Relaxed structures: P63/mmc Zr(10-10) on P63/mcm Ti5Si3(10-10)

7 cells of Zr(10-10) on 3 of Ti5Si3(10-10), with [0001] along [0001]; the film is strained by −0.7% and −1.5% in the plane and +1.1% along its normal. The learned potential PET-MAD placed the film on the substrate, for up to three pairs of terminations. DFT then relaxed up to 6 Å on each side of the interface, with the rest of the substrate held and the rest of the film rigid, and the same atoms of each slab alone.

The interface (Si36Ti60Zr70), relaxed in r2SCAN+rVV10:
166
Lattice="5.1035 0 0 0 22.3199 0 0 0 38.4" pbc="T T F"
Si 1.276 2.251 6.579
Si 3.826 5.204 6.578
Si 1.276 9.691 6.579
Si 3.826 12.644 6.578
Si 1.276 17.131 6.579
Si 3.826 20.084 6.578
Ti 0 0.006 6.947
Ti 2.55 0.009 6.95
Ti 0 7.446 6.947
Ti 2.55 7.449 6.95
Ti 0 14.886 6.947
Ti 2.55 14.889 6.95
Ti 3.833 2.777 7.437
Ti 1.278 4.681 7.421
Ti 3.833 10.217 7.437
Ti 1.278 12.121 7.421
Ti 3.833 17.657 7.437
Ti 1.278 19.561 7.421
Si 3.83 0.818 9.081
Ti 1.277 1.898 9.116
Ti 3.825 5.544 9.116
Si 1.274 6.625 9.079
Si 3.83 8.258 9.081
Ti 1.277 9.338 9.116
Ti 3.825 12.984 9.116
Si 1.274 14.065 9.079
Si 3.83 15.698 9.081
Ti 1.277 16.778 9.116
Ti 3.825 20.424 9.116
Si 1.274 21.505 9.079
Ti 3.826 2.793 10.696
Ti 1.274 4.647 10.694
Ti 3.826 10.233 10.696
Ti 1.274 12.087 10.694
Ti 3.826 17.673 10.696
Ti 1.274 19.527 10.694
Ti 0.001 0 11.224
Ti 2.552 0.001 11.223
Ti 0.001 7.44 11.224
Ti 2.552 7.441 11.223
Ti 0.001 14.88 11.224
Ti 2.552 14.881 11.223
Si 1.276 2.261 11.605
Si 3.828 5.179 11.605
Si 1.276 9.701 11.605
Si 3.828 12.619 11.605
Si 1.276 17.141 11.605
Si 3.828 20.059 11.605
Si 3.828 1.459 12.994
Si 1.276 5.981 12.994
Si 3.828 8.899 12.994
Si 1.276 13.421 12.994
Si 3.828 16.339 12.994
Si 1.276 20.861 12.994
Ti 2.527 3.725 13.351
Ti 5.074 3.74 13.388
Ti 0.028 11.14 13.388
Ti 2.574 11.154 13.351
Ti 0 18.6 13.408
Ti 2.552 18.601 13.373
Ti 1.267 0.943 13.877
Ti 3.813 6.506 13.917
Ti 1.289 8.374 13.918
Ti 3.836 13.937 13.877
Ti 1.288 15.803 13.94
Ti 3.816 21.398 13.943
Ti 3.769 1.818 15.529
Si 1.271 2.959 15.48
Si 3.694 4.521 15.538
Ti 1.2 5.614 15.506
Ti 3.896 9.265 15.505
Si 1.402 10.359 15.542
Si 3.827 11.918 15.48
Ti 1.328 13.06 15.526
Ti 3.845 16.74 15.502
Si 1.346 17.81 15.545
Si 3.761 19.389 15.548
Ti 1.26 20.458 15.509
Ti 1.211 0.856 16.819
Ti 3.887 14.015 16.82
Ti 1.173 15.896 17.217
Ti 3.929 21.301 17.229
Ti 3.779 6.429 17.258
Ti 1.317 8.456 17.271
Ti 4.95 3.525 17.54
Ti 0.148 11.364 17.544
Ti 0.004 18.596 17.605
Ti 2.404 3.713 17.737
Ti 2.692 11.173 17.742
Ti 2.557 18.592 17.798
Si 1.161 5.933 18.017
Si 3.929 8.95 18.016
Si 3.761 16.257 17.999
Si 1.346 20.933 18.017
Si 3.388 1.338 18.106
Si 1.699 13.548 18.103
Zr 0.416 1.031 19.633
Zr 4.674 13.867 19.636
Zr 5.092 7.44 19.992
Zr 0.125 4.388 20.075
Zr 4.973 10.483 20.07
Zr 0.012 17.13 20.098
Zr 5.003 20.088 20.077
Zr 2.303 15.411 20.297
Zr 2.777 21.839 20.33
Zr 2.606 5.846 20.404
Zr 2.477 9.088 20.404
Zr 2.827 2.624 20.571
Zr 2.248 12.285 20.572
Zr 2.5 18.63 20.758
Zr 4.96 15.333 22.488
Zr 0.103 21.845 22.492
Zr 0.088 2.597 22.576
Zr 0.03 5.834 22.646
Zr 5.042 9.011 22.649
Zr 4.974 12.253 22.578
Zr 5.066 18.597 22.723
Zr 2.59 4.239 23.401
Zr 2.535 7.434 23.411
Zr 2.476 10.634 23.402
Zr 2.469 13.801 23.45
Zr 2.465 16.972 23.429
Zr 2.583 20.223 23.443
Zr 2.591 1.074 23.456
Zr 5.082 1.046 25.342
Zr 5.082 4.234 25.342
Zr 5.082 7.423 25.342
Zr 5.082 10.611 25.342
Zr 5.082 13.8 25.342
Zr 5.082 16.989 25.342
Zr 5.082 20.177 25.342
Zr 2.53 2.645 26.338
Zr 2.53 5.834 26.338
Zr 2.53 9.022 26.338
Zr 2.53 12.211 26.338
Zr 2.53 15.399 26.338
Zr 2.53 18.588 26.338
Zr 2.53 21.777 26.338
Zr 5.078 2.638 28.154
Zr 5.078 5.827 28.154
Zr 5.078 9.015 28.154
Zr 5.078 12.204 28.154
Zr 5.078 15.392 28.154
Zr 5.078 18.581 28.154
Zr 5.078 21.77 28.154
Zr 2.526 1.046 29.142
Zr 2.526 4.234 29.142
Zr 2.526 7.423 29.142
Zr 2.526 10.611 29.142
Zr 2.526 13.8 29.142
Zr 2.526 16.988 29.142
Zr 2.526 20.177 29.142
Zr 5.082 1.034 30.91
Zr 5.082 4.222 30.91
Zr 5.082 7.411 30.91
Zr 5.082 10.6 30.91
Zr 5.082 13.788 30.91
Zr 5.082 16.977 30.91
Zr 5.082 20.165 30.91
Zr 2.528 2.636 31.874
Zr 2.528 5.824 31.874
Zr 2.528 9.013 31.874
Zr 2.528 12.201 31.874
Zr 2.528 15.39 31.874
Zr 2.528 18.578 31.874
Zr 2.528 21.767 31.874

The strained slab of P63/mmc Zr(10-10) alone (Zr70), relaxed in r2SCAN+rVV10:
70
Lattice="5.1035 0 0 0 22.3199 0 0 0 25.6" pbc="T T F"
Zr 5.067 1.028 6.748
Zr 5.067 4.217 6.748
Zr 5.067 7.405 6.748
Zr 5.067 10.594 6.748
Zr 5.067 13.782 6.748
Zr 5.067 16.971 6.748
Zr 5.067 20.159 6.748
Zr 2.515 2.624 7.683
Zr 2.515 5.813 7.683
Zr 2.515 9.001 7.683
Zr 2.515 12.19 7.683
Zr 2.515 15.379 7.683
Zr 2.515 18.567 7.683
Zr 2.515 21.756 7.683
Zr 5.066 2.621 9.471
Zr 5.066 5.81 9.471
Zr 5.066 8.998 9.471
Zr 5.066 12.187 9.471
Zr 5.066 15.375 9.471
Zr 5.066 18.564 9.471
Zr 5.066 21.752 9.471
Zr 2.514 1.028 10.503
Zr 2.514 4.216 10.503
Zr 2.514 7.405 10.503
Zr 2.514 10.593 10.503
Zr 2.514 13.782 10.503
Zr 2.514 16.971 10.503
Zr 2.514 20.159 10.503
Zr 5.067 1.024 12.302
Zr 5.067 4.213 12.302
Zr 5.067 7.401 12.302
Zr 5.067 10.59 12.302
Zr 5.067 13.779 12.302
Zr 5.067 16.967 12.302
Zr 5.067 20.156 12.302
Zr 2.515 2.624 13.298
Zr 2.515 5.812 13.298
Zr 2.515 9.001 13.298
Zr 2.515 12.19 13.298
Zr 2.515 15.378 13.298
Zr 2.515 18.567 13.298
Zr 2.515 21.755 13.298
Zr 5.063 2.617 15.114
Zr 5.063 5.805 15.114
Zr 5.063 8.994 15.114
Zr 5.063 12.182 15.114
Zr 5.063 15.371 15.114
Zr 5.063 18.56 15.114
Zr 5.063 21.748 15.114
Zr 2.511 1.024 16.102
Zr 2.511 4.213 16.102
Zr 2.511 7.401 16.102
Zr 2.511 10.59 16.102
Zr 2.511 13.778 16.102
Zr 2.511 16.967 16.102
Zr 2.511 20.156 16.102
Zr 5.067 1.012 17.87
Zr 5.067 4.201 17.87
Zr 5.067 7.389 17.87
Zr 5.067 10.578 17.87
Zr 5.067 13.767 17.87
Zr 5.067 16.955 17.87
Zr 5.067 20.144 17.87
Zr 2.513 2.614 18.834
Zr 2.513 5.803 18.834
Zr 2.513 8.991 18.834
Zr 2.513 12.18 18.834
Zr 2.513 15.368 18.834
Zr 2.513 18.557 18.834
Zr 2.513 21.746 18.834

The interface (Si36Ti60Zr70), relaxed in r2SCAN+rVV10:
166
Lattice="5.1035 0 0 0 22.3199 0 0 0 38.4" pbc="T T F"
Si 1.265 2.916 6.655
Si 3.837 4.529 6.656
Si 1.265 10.355 6.655
Si 3.837 11.969 6.656
Si 1.265 17.795 6.655
Si 3.837 19.409 6.656
Ti 3.82 1.917 6.758
Ti 1.281 5.529 6.758
Ti 3.82 9.357 6.758
Ti 1.281 12.969 6.758
Ti 3.82 16.797 6.758
Ti 1.281 20.409 6.758
Ti 1.275 0.944 8.238
Ti 3.829 6.496 8.238
Ti 1.275 8.384 8.238
Ti 3.829 13.936 8.238
Ti 1.275 15.824 8.238
Ti 3.829 21.376 8.238
Ti 0 3.72 8.806
Ti 2.552 3.721 8.799
Ti 0 11.16 8.806
Ti 2.552 11.161 8.799
Ti 0 18.6 8.806
Ti 2.552 18.601 8.799
Si 3.826 1.449 9.188
Si 1.276 5.991 9.188
Si 3.826 8.889 9.188
Si 1.276 13.431 9.188
Si 3.826 16.328 9.188
Si 1.276 20.871 9.188
Si 1.278 2.254 10.563
Si 3.828 5.185 10.565
Si 1.278 9.694 10.563
Si 3.828 12.625 10.565
Si 1.278 17.134 10.563
Si 3.828 20.065 10.565
Ti 0 0 10.956
Ti 2.552 0 10.955
Ti 0 7.44 10.956
Ti 2.552 7.44 10.955
Ti 0 14.88 10.956
Ti 2.552 14.88 10.955
Ti 3.828 2.79 11.472
Ti 1.276 4.65 11.472
Ti 3.828 10.23 11.472
Ti 1.276 12.09 11.472
Ti 3.828 17.67 11.472
Ti 1.276 19.53 11.472
Si 3.805 0.797 13.107
Ti 1.258 1.87 13.094
Ti 3.796 5.571 13.083
Si 1.247 6.641 13.082
Si 3.826 8.248 13.084
Ti 1.271 9.319 13.088
Ti 3.857 12.985 13.105
Si 1.327 14.065 13.079
Si 3.842 15.673 13.086
Ti 1.31 16.736 13.081
Ti 3.807 20.451 13.101
Si 1.257 21.523 13.109
Ti 3.818 2.779 14.719
Ti 1.216 4.661 14.675
Ti 3.828 10.192 14.733
Ti 1.282 12.067 14.655
Ti 3.893 17.651 14.703
Ti 1.266 19.523 14.701
Ti 2.523 7.449 15.199
Ti 5.071 7.443 15.227
Ti 0.059 14.829 15.179
Ti 5.061 0.021 15.276
Ti 2.616 14.855 15.252
Ti 2.506 22.299 15.285
Si 1.29 2.307 15.596
Si 3.735 5.164 15.588
Si 1.28 9.726 15.595
Si 3.824 12.562 15.647
Si 1.345 17.126 15.58
Si 3.819 20.038 15.627
Si 1.295 13.357 16.948
Si 1.273 5.974 16.96
Si 4.036 16.271 16.994
Si 3.751 1.463 17.07
Si 3.784 8.851 17.075
Si 1.172 20.831 17.087
Ti 5.026 3.762 17.344
Ti 0.043 18.528 17.265
Ti 5.08 11.133 17.451
Ti 2.607 18.59 17.51
Ti 2.509 3.741 17.56
Ti 2.533 11.088 17.573
Ti 1.206 1.014 17.792
Ti 3.791 6.424 17.843
Ti 1.226 8.379 17.78
Ti 1.603 15.76 17.797
Ti 3.801 13.884 17.895
Ti 3.694 21.368 17.92
Zr 0.988 13.244 19.613
Zr 5.028 16.477 19.6
Zr 0.576 19.767 19.641
Zr 1.135 6.411 19.664
Zr 3.413 1.827 19.806
Zr 0.895 3.372 19.943
Zr 3.621 8.518 19.886
Zr 1.047 10.181 19.964
Zr 0.568 0.265 20.277
Zr 3.539 11.74 20.545
Zr 2.857 18.037 20.529
Zr 3.551 5.079 20.579
Zr 3.054 14.875 20.732
Zr 3.19 21.089 20.812
Zr 0.833 8.336 22.365
Zr 0.574 17.919 22.445
Zr 0.656 14.778 22.54
Zr 0.808 2.042 22.571
Zr 0.859 5.195 22.578
Zr 0.826 11.666 22.553
Zr 0.744 21.029 22.654
Zr 3.375 6.816 23.323
Zr 3.37 9.961 23.255
Zr 3.357 0.423 23.355
Zr 3.381 3.614 23.356
Zr 3.289 13.168 23.483
Zr 3.247 16.354 23.484
Zr 3.262 19.508 23.51
Zr 0.765 0.396 25.29
Zr 0.765 3.584 25.29
Zr 0.765 6.773 25.29
Zr 0.765 9.961 25.29
Zr 0.765 13.15 25.29
Zr 0.765 16.338 25.29
Zr 0.765 19.527 25.29
Zr 3.316 1.995 26.286
Zr 3.316 5.184 26.286
Zr 3.316 8.372 26.286
Zr 3.316 11.561 26.286
Zr 3.316 14.749 26.286
Zr 3.316 17.938 26.286
Zr 3.316 21.127 26.286
Zr 0.761 1.988 28.102
Zr 0.761 5.177 28.102
Zr 0.761 8.365 28.102
Zr 0.761 11.554 28.102
Zr 0.761 14.742 28.102
Zr 0.761 17.931 28.102
Zr 0.761 21.119 28.102
Zr 3.313 0.396 29.091
Zr 3.313 3.584 29.091
Zr 3.313 6.773 29.091
Zr 3.313 9.961 29.091
Zr 3.313 13.15 29.091
Zr 3.313 16.338 29.091
Zr 3.313 19.527 29.091
Zr 0.765 0.384 30.858
Zr 0.765 3.572 30.858
Zr 0.765 6.761 30.858
Zr 0.765 9.949 30.858
Zr 0.765 13.138 30.858
Zr 0.765 16.326 30.858
Zr 0.765 19.515 30.858
Zr 3.314 1.985 31.822
Zr 3.314 5.174 31.822
Zr 3.314 8.363 31.822
Zr 3.314 11.551 31.822
Zr 3.314 14.74 31.822
Zr 3.314 17.928 31.822
Zr 3.314 21.117 31.822

The interface (Si36Ti60Zr70), relaxed in r2SCAN+rVV10:
166
Lattice="5.1035 0 0 0 22.3199 0 0 0 38.4" pbc="T T F"
Ti 1.276 1.011 6.737
Ti 3.826 6.434 6.737
Ti 1.276 8.451 6.737
Ti 3.826 13.874 6.737
Ti 1.276 15.891 6.737
Ti 3.826 21.313 6.737
Ti 0.002 3.72 7.165
Ti 2.549 3.721 7.162
Ti 0.002 11.16 7.165
Ti 2.549 11.161 7.162
Ti 0.002 18.6 7.165
Ti 2.549 18.602 7.162
Si 3.829 1.453 7.381
Si 1.275 5.988 7.386
Si 3.829 8.893 7.381
Si 1.275 13.428 7.386
Si 3.829 16.333 7.381
Si 1.275 20.868 7.386
Si 1.278 2.285 8.928
Si 3.829 5.155 8.926
Si 1.278 9.725 8.928
Si 3.829 12.595 8.926
Si 1.278 17.165 8.928
Si 3.829 20.035 8.926
Ti 0 0.001 9.225
Ti 2.552 0 9.223
Ti 0 7.441 9.225
Ti 2.552 7.44 9.223
Ti 0 14.881 9.225
Ti 2.552 14.88 9.223
Ti 3.828 2.781 9.809
Ti 1.276 4.658 9.809
Ti 3.828 10.221 9.809
Ti 1.276 12.098 9.809
Ti 3.828 17.661 9.809
Ti 1.276 19.538 9.809
Si 3.828 0.802 11.395
Ti 1.276 1.86 11.395
Ti 3.828 5.58 11.395
Si 1.276 6.638 11.395
Si 3.828 8.242 11.395
Ti 1.276 9.3 11.395
Ti 3.828 13.02 11.395
Si 1.276 14.078 11.395
Si 3.828 15.682 11.395
Ti 1.276 16.74 11.395
Ti 3.828 20.46 11.395
Si 1.276 21.518 11.395
Ti 3.789 2.792 13.012
Ti 1.243 4.635 12.979
Ti 3.811 10.23 12.993
Ti 1.296 12.088 12.988
Ti 3.859 17.689 12.973
Ti 1.313 19.53 13.012
Ti 0 -0.001 13.543
Ti 2.552 0 13.548
Ti 5.09 7.447 13.51
Ti 2.538 7.463 13.529
Ti 0.014 14.876 13.504
Ti 2.566 14.86 13.523
Si 1.217 2.258 13.942
Si 3.795 5.191 13.924
Si 1.238 9.72 13.931
Si 3.869 12.599 13.927
Si 1.307 17.132 13.921
Si 3.884 20.062 13.943
Si 1.244 5.987 15.23
Si 3.86 16.34 15.22
Si 3.829 1.452 15.313
Si 3.856 8.91 15.273
Si 1.249 13.413 15.26
Si 1.277 20.866 15.315
Ti 2.506 3.712 15.674
Ti 5.046 3.765 15.746
Ti 2.552 11.163 15.712
Ti 0.058 18.555 15.747
Ti 2.597 18.606 15.675
Ti 0.004 11.161 15.815
Ti 1.298 8.384 16.205
Ti 3.809 13.951 16.185
Ti 1.322 15.8 16.238
Ti 1.25 0.945 16.296
Ti 3.78 6.523 16.25
Ti 3.855 21.37 16.3
Ti 1.131 5.712 17.682
Ti 1.255 13.139 17.744
Ti 3.972 16.592 17.676
Ti 3.659 1.787 17.802
Ti 3.855 9.22 17.759
Ti 1.447 20.523 17.805
Si 1.322 3.051 17.864
Si 3.575 4.518 17.888
Si 3.655 12.003 17.91
Si 1.529 17.789 17.888
Si 3.78 19.254 17.867
Si 1.475 10.371 17.959
Zr 0.693 8.104 19.416
Zr 4.414 14.204 19.435
Zr 0.386 1.43 19.771
Zr 4.725 20.858 19.782
Zr 3.117 6.481 19.871
Zr 1.987 15.796 19.86
Zr 0.255 4.5 19.956
Zr 5.04 11.131 19.997
Zr 4.848 17.785 19.956
Zr 2.82 3.243 20.35
Zr 2.284 19.051 20.348
Zr 2.27 12.737 20.546
Zr 2.815 9.487 20.608
Zr 2.558 22.309 20.554
Zr 0.054 6.428 22.317
Zr 5.071 15.853 22.328
Zr 0.103 3.099 22.521
Zr 0.091 9.444 22.504
Zr 5.027 12.833 22.488
Zr 5.014 19.172 22.525
Zr 0.009 22.299 22.52
Zr 2.643 4.787 23.183
Zr 2.478 17.492 23.182
Zr 2.599 7.921 23.349
Zr 2.574 11.138 23.273
Zr 2.523 14.348 23.32
Zr 2.545 20.693 23.345
Zr 2.575 1.585 23.351
Zr 0.011 1.569 25.198
Zr 0.011 4.757 25.198
Zr 0.011 7.946 25.198
Zr 0.011 11.134 25.198
Zr 0.011 14.323 25.198
Zr 0.011 17.512 25.198
Zr 0.011 20.7 25.198
Zr 2.562 3.168 26.194
Zr 2.562 6.357 26.194
Zr 2.562 9.545 26.194
Zr 2.562 12.734 26.194
Zr 2.562 15.922 26.194
Zr 2.562 19.111 26.194
Zr 2.562 22.3 26.194
Zr 0.007 3.161 28.01
Zr 0.007 6.35 28.01
Zr 0.007 9.538 28.01
Zr 0.007 12.727 28.01
Zr 0.007 15.915 28.01
Zr 0.007 19.104 28.01
Zr 0.007 22.293 28.01
Zr 2.559 1.569 28.999
Zr 2.559 4.757 28.999
Zr 2.559 7.946 28.999
Zr 2.559 11.134 28.999
Zr 2.559 14.323 28.999
Zr 2.559 17.511 28.999
Zr 2.559 20.7 28.999
Zr 0.011 1.557 30.766
Zr 0.011 4.745 30.766
Zr 0.011 7.934 30.766
Zr 0.011 11.122 30.766
Zr 0.011 14.311 30.766
Zr 0.011 17.5 30.766
Zr 0.011 20.688 30.766
Zr 2.56 3.158 31.73
Zr 2.56 6.347 31.73
Zr 2.56 9.536 31.73
Zr 2.56 12.724 31.73
Zr 2.56 15.913 31.73
Zr 2.56 19.101 31.73
Zr 2.56 22.29 31.73
